Relaxed structures from a DFT study of gaseous Ti(tBu)Cl3; name: (tert-butyl)trichlorotitanium

They can include metastable forms and fragments. An ion may have rearranged or come apart. Learned potentials proposed many of the starting structures.

The neutral form of Ti(tBu)Cl3 (4 C, 3 Cl, 9 H and 1 Ti atoms, singlet), relaxed in ωB97X-D3(BJ):
17
pbc="F F F"
Ti 1.402 0.462 1.066
C -1.416 0.515 0.542
C -0.155 -0.051 -0.118
C -0.176 -1.581 -0.181
C 0.108 0.578 -1.489
H -1.381 1.612 0.63
H -1.584 0.092 1.544
H -2.294 0.26 -0.078
H 0.747 -1.99 -0.62
H -0.319 -2.034 0.812
H -1.019 -1.904 -0.818
H -0.722 0.317 -2.171
H 0.161 1.676 -1.438
H 1.039 0.206 -1.944
Cl 1.417 2.649 1.136
Cl 3.189 -0.364 0.109
Cl 1.002 -0.443 3.019

The cation of Ti(tBu)Cl3 (4 C, 3 Cl, 9 H and 1 Ti atoms, charge +1, doublet), relaxed in ωB97X-D3(BJ):
17
pbc="F F F"
Ti 1.184 0.287 1.261
C -1.341 0.582 0.492
C -0.297 -0.049 -0.39
C -0.097 -1.536 -0.263
C 0.109 0.639 -1.647
H -1.461 1.657 0.31
H -1.195 0.415 1.583
H -2.301 0.066 0.298
H 0.679 -1.919 -0.936
H 0.106 -1.888 0.77
H -1.063 -2.021 -0.508
H -0.688 0.449 -2.397
H 0.179 1.729 -1.526
H 1.043 0.236 -2.063
Cl 1.318 2.405 1.43
Cl 3.002 -0.43 0.416
Cl 0.822 -0.621 3.172

The anion of Ti(tBu)Cl3 (4 C, 3 Cl, 9 H and 1 Ti atoms, charge -1, doublet), relaxed in ωB97X-D3(BJ):
17
pbc="F F F"
Ti 1.416 0.518 1.167
C -1.368 0.499 0.523
C -0.114 -0.073 -0.15
C -0.204 -1.597 -0.238
C 0.075 0.543 -1.537
H -1.322 1.597 0.612
H -1.514 0.088 1.537
H -2.279 0.253 -0.065
H 0.697 -2.026 -0.706
H -0.31 -2.056 0.761
H -1.082 -1.916 -0.844
H -0.79 0.32 -2.2
H 0.174 1.641 -1.483
H 0.982 0.152 -2.029
Cl 1.407 2.83 1.314
Cl 3.241 -0.376 0.082
Cl 0.993 -0.396 3.255

The neutral form of Ti(tBu)Cl2 (4 C, 2 Cl, 9 H and 1 Ti atoms, doublet), relaxed in ωB97X-D3(BJ):
16
pbc="F F F"
Ti 1.581 0.297 0.734
C -1.515 0.931 0.24
C -0.274 0.104 -0.012
C -0.289 -1.325 0.517
C 0.319 0.173 -1.415
H -1.353 1.98 -0.053
H -1.78 0.925 1.309
H -2.387 0.553 -0.327
H 0.74 -1.724 0.732
H -0.861 -1.41 1.452
H -0.679 -2.054 -0.215
H -0.089 -0.595 -2.095
H 0.182 1.166 -1.868
H 1.421 -0.041 -1.434
Cl 1.584 2.008 2.169
Cl 3.401 -0.988 0.264

The cation of Ti(tBu)Cl2 (4 C, 2 Cl, 9 H and 1 Ti atoms, charge +1, singlet), relaxed in ωB97X-D3(BJ):
16
pbc="F F F"
Ti 1.435 0.181 0.59
C -1.41 0.934 0.375
C -0.395 -0.056 -0.167
C -0.32 -1.402 0.459
C 0.262 0.249 -1.465
H -1.132 1.973 0.145
H -1.535 0.837 1.464
H -2.389 0.737 -0.094
H 0.485 -1.416 1.299
H -1.213 -1.66 1.043
H -0.017 -2.227 -0.199
H 0.551 -0.615 -2.078
H -0.277 1 -2.058
H 1.268 0.807 -1.293
Cl 3.043 -1.119 -0.034
Cl 1.644 1.776 2.011

The anion of Ti(tBu)Cl2 (4 C, 2 Cl, 9 H and 1 Ti atoms, charge -1, triplet), relaxed in ωB97X-D3(BJ):
16
pbc="F F F"
Ti 1.228 -1.712 0.28
C -0.197 0.332 -1.495
C -0.046 0.042 0.002
C 0.585 1.257 0.687
C -1.424 -0.232 0.611
H -0.665 -0.514 -2.033
H 0.78 0.522 -1.974
H -0.837 1.227 -1.684
H 1.589 1.477 0.284
H -0.032 2.178 0.555
H 0.697 1.102 1.777
H -1.916 -1.103 0.142
H -1.361 -0.447 1.693
H -2.112 0.638 0.489
Cl 3.297 -1.156 -0.741
Cl 0.413 -3.609 1.406
